Relaxed crystal structures

K2SbO2(PO4) (Pnma), relaxed in r2SCAN+rVV10:
{"group": "Pnma", "cell": {"a": 9.361, "b": 5.889, "c": 10.88}, "sites": [["K", "4c", 0.6749, 0.25, 0.1958], ["K", "4c", 0.6165, 0.25, 0.8413], ["Sb", "4a", 0, 0, 0], ["P", "4c", 0.3059, 0.25, -0.0111], ["O", "4c", 0.4371, 0.25, 0.0687], ["O", "4c", 0.3277, 0.25, 0.8519], ["O", "4c", 0.9653, 0.25, 0.1193], ["O", "4c", 0.0011, 0.25, 0.8808], ["O", "8d", 0.2124, 0.0348, 0.0283]]}

K2TaO2(PO4) (Pnma), relaxed in r2SCAN+rVV10:
{"group": "Pnma", "cell": {"a": 9.361, "b": 5.936, "c": 10.796}, "sites": [["K", "4c", 0.6769, 0.25, 0.1959], ["K", "4c", 0.6195, 0.25, 0.8414], ["Ta", "4a", 0, 0, 0], ["P", "4c", 0.3089, 0.25, 0.9877], ["O", "4c", 0.4386, 0.25, 0.0698], ["O", "4c", 0.3327, 0.25, 0.8497], ["O", "4c", 0.9688, 0.25, 0.1184], ["O", "4c", 0.0029, 0.25, 0.8821], ["O", "8d", 0.2125, 0.0383, 0.0235]]}

CsPO2Se (P-1), relaxed in r2SCAN+rVV10:
{"group": "P-1", "cell": {"a": 7.662, "b": 8.047, "c": 8.718, "alpha": 84.76, "beta": 66.41, "gamma": 76.21}, "sites": [["Cs", "2i", 0.1579, 0.1611, 0.1281], ["Cs", "2i", 0.3347, 0.6445, 0.352], ["P", "2i", 0.2114, 0.1889, 0.579], ["P", "2i", 0.4248, 0.911, 0.726], ["O", "2i", 0.0858, 0.1762, 0.4903], ["O", "2i", 0.2448, 0.0048, 0.6721], ["O", "2i", 0.433, 0.1937, 0.4479], ["O", "2i", 0.4839, 0.9609, 0.2402], ["Se", "2i", 0.1267, 0.3962, 0.7459], ["Se", "2i", 0.3206, 0.7316, 0.914]]}

K6BaP8O20 (P-1), relaxed in r2SCAN+rVV10:
{"group": "P-1", "cell": {"a": 7.765, "b": 7.79, "c": 11.537, "alpha": 78.55, "beta": 88.77, "gamma": 61.82}, "sites": [["Ba", "1a", 0, 0, 0], ["K", "2i", 0.2612, 0.4797, 0.5566], ["K", "2i", 0.7433, 0.9688, 0.5504], ["K", "2i", 0.6763, 0.6657, 0.0197], ["P", "2i", 0.8656, 0.1367, 0.259], ["P", "2i", 0.2622, 0.7383, 0.2603], ["P", "2i", 0.7093, -0.0326, 0.2467], ["P", "2i", 0.084, 0.5887, 0.2543], ["O", "2i", 0.0912, -0.0258, 0.2379], ["O", "2i", 0.8805, 0.7403, 0.305], ["O", "2i", 0.8675, 0.1779, 0.3798], ["O", "2i", 0.3663, 0.6824, 0.38], ["O", "2i", 0.8075, 0.2948, 0.1481], ["O", "2i", 0.3649, 0.7306, 0.1489], ["O", "2i", 0.6718, 0.9862, 0.1166], ["O", "2i", 0.046, 0.601, 0.1254], ["O", "2i", 0.5543, 0.0053, 0.3312], ["O", "2i", 0.1569, 0.4015, 0.3473]]}

CsPO2S (P21/c), relaxed in r2SCAN+rVV10:
{"group": "P2_1/n", "cell": {"a": 13.457, "b": 4.365, "c": 7.784, "beta": 102.77}, "sites": [["Cs", "4e", 0.4324, 0.1246, 0.7047], ["P", "4e", 0.3171, 0.4829, 0.2114], ["O", "4e", 0.2779, 0.7486, 0.3279], ["O", "4e", 0.4079, 0.3478, 0.3318], ["S", "4e", 0.3314, 0.6485, 0.9838]]}

LiLa2O2(PO4) (C2), relaxed in r2SCAN+rVV10:
{"group": "C2", "cell": {"a": 15.953, "b": 4.092, "c": 4.081, "beta": 87.75}, "sites": [["La", "4c", 0.1725, 0.75, 0.2575], ["Li", "2b", 0, 0.5083, 0.5], ["P", "2a", 0, 0.0352, 0], ["O", "4c", 0.0603, 0.2411, 0.2033], ["O", "4c", 0.0579, 0.8157, 0.7783], ["O", "4c", 0.2501, 0.244, 0.2507]]}

LiAc2O2(PO4) (P2/c), relaxed in r2SCAN+rVV10:
{"group": "P2/c", "cell": {"a": 4.179, "b": 4.19, "c": 16.459, "beta": 87.5}, "sites": [["Ac", "4g", 0.2597, 0.754, 0.4203], ["Li", "2f", 0.5, 0.5132, 0.25], ["P", "2e", 0, 0.0445, 0.25], ["O", "4g", 0.1987, 0.2483, 0.3078], ["O", "4g", 0.7799, 0.8289, 0.3053], ["O", "4g", 0.2503, 0.2499, 0.5]]}

NaLa2O2(PO4) (C2), relaxed in r2SCAN+rVV10:
{"group": "C2", "cell": {"a": 16.409, "b": 4.043, "c": 4.691, "beta": 106.25}, "sites": [["La", "4c", 0.1809, 0.75, 0.1826], ["Na", "2b", 0, 0.4711, 0.5], ["P", "2a", 0, 0.0885, 0], ["O", "4c", 0.0738, 0.2911, 0.2048], ["O", "4c", 0.0445, 0.8816, 0.8135], ["O", "4c", 0.2641, 0.2475, 0.258]]}

LiLa2O2(PO4) (P2/c), relaxed in r2SCAN+rVV10:
{"group": "P2/c", "cell": {"a": 4.082, "b": 4.091, "c": 15.952, "beta": 87.79}, "sites": [["La", "4g", 0.2572, 0.7545, 0.4225], ["Li", "2f", 0.5, 0.5137, 0.25], ["P", "2e", 0, 0.0407, 0.25], ["O", "4g", 0.2034, 0.2466, 0.3103], ["O", "4g", 0.7784, 0.8211, 0.3078], ["O", "4g", 0.2507, 0.2504, 0.5002]]}

LiLa2O2(PO4) (P2/c), relaxed in r2SCAN:
{"group": "P2/c", "cell": {"a": 4.098, "b": 4.108, "c": 16.015, "beta": 88.12}, "sites": [["La", "4g", 0.2552, 0.7547, 0.4228], ["Li", "2f", 0.5, 0.5114, 0.25], ["P", "2e", 0, 0.0379, 0.25], ["O", "4g", 0.2041, 0.2431, 0.31], ["O", "4g", 0.7807, 0.8192, 0.3077], ["O", "4g", 0.2503, 0.2502, 0.5002]]}
